Relaxed crystal structures

GaTaO4 (Cmmm), relaxed in PBEsol:
{"group": "Cmmm", "cell": {"a": 6.692, "b": 6.48, "c": 3.018}, "sites": [["Ta", "2a", 0, 0, 0], ["Ga", "2c", 0.5, 0, 0.5], ["O", "4h", 0.1933, 0, 0.5], ["O", "4i", 0, 0.3043, 0]]}
